Relaxed surfaces of RhGeAs (Pmn21)

Miller indices refer to the conventional cell with roughly a = 3.0 Å, b = 5.6 Å, c = 6.2 Å. A slab's termination, or an adsorbate's site, needn't be the most stable one. Unless it was free, the lattice is the bulk crystal's, which may come from another functional.

A (110) slab (6 As, 6 Ge and 6 Rh atoms), relaxed in RPBE:
18
Lattice="6.3035 0 0 0 6.407 0 0 0 20.4837" pbc="T T F"
As 3.983 3.39 7.093
Ge 5.384 0.21 7.452
Rh 6.224 2.507 7.746
Rh 3.173 5.638 7.741
Ge 2.302 1.616 7.917
As 0.828 4.8 7.864
As 4.052 4.82 9.809
Ge 5.496 1.7 9.925
Rh 0.078 4.069 10.164
Rh 3.23 0.697 10.32
Ge 2.344 3.066 10.558
As 0.9 6.353 10.674
Ge 5.454 3.15 12.567
As 3.98 6.373 12.62
Rh 3.072 2.26 12.737
Rh 0.022 5.536 12.742
Ge 2.232 4.556 13.032
As 0.831 1.376 13.391

A (110) slab with H added as an adsorbate (6 As, 6 Ge, 1 H and 6 Rh atoms), relaxed in RPBE with the first 10 atoms held:
19
Lattice="6.3035 0 0 0 6.407 0 0 0 20.4837" pbc="T T F"
As 3.983 3.39 5.843
Ge 5.384 0.21 6.202
Rh 6.224 2.507 6.496
Rh 3.173 5.638 6.491
As 0.828 4.8 6.614
Ge 2.302 1.616 6.667
As 4.052 4.82 8.559
Ge 5.496 1.7 8.675
Rh 0.078 4.069 8.914
Rh 3.23 0.697 9.07
Ge 2.35 3.075 9.311
As 0.913 6.33 9.388
Ge 5.411 3.259 11.273
As 3.978 0.053 11.411
Rh 3.105 2.369 11.502
Rh 0.022 5.61 11.474
Ge 2.246 4.654 11.801
As 0.802 1.522 12.185
H 0.511 1.632 13.694

A (110) slab with H added as an adsorbate (6 As, 6 Ge, 1 H and 6 Rh atoms), relaxed in RPBE with the first 10 atoms held:
19
Lattice="6.3035 0 0 0 6.407 0 0 0 20.4837" pbc="T T F"
As 3.983 3.39 5.843
Ge 5.384 0.21 6.202
Rh 6.224 2.507 6.496
Rh 3.173 5.638 6.491
As 0.828 4.8 6.614
Ge 2.302 1.616 6.667
As 4.052 4.82 8.559
Ge 5.496 1.7 8.675
Rh 0.078 4.069 8.914
Rh 3.23 0.697 9.07
Ge 2.35 3.063 9.284
As 0.902 6.366 9.435
Ge 5.514 3.076 11.314
As 4.019 6.342 11.401
Rh 3.127 2.199 11.541
Rh 0.047 5.468 11.48
Ge 2.278 4.501 11.719
As 0.825 1.292 12.159
H 3.372 2.53 13.088
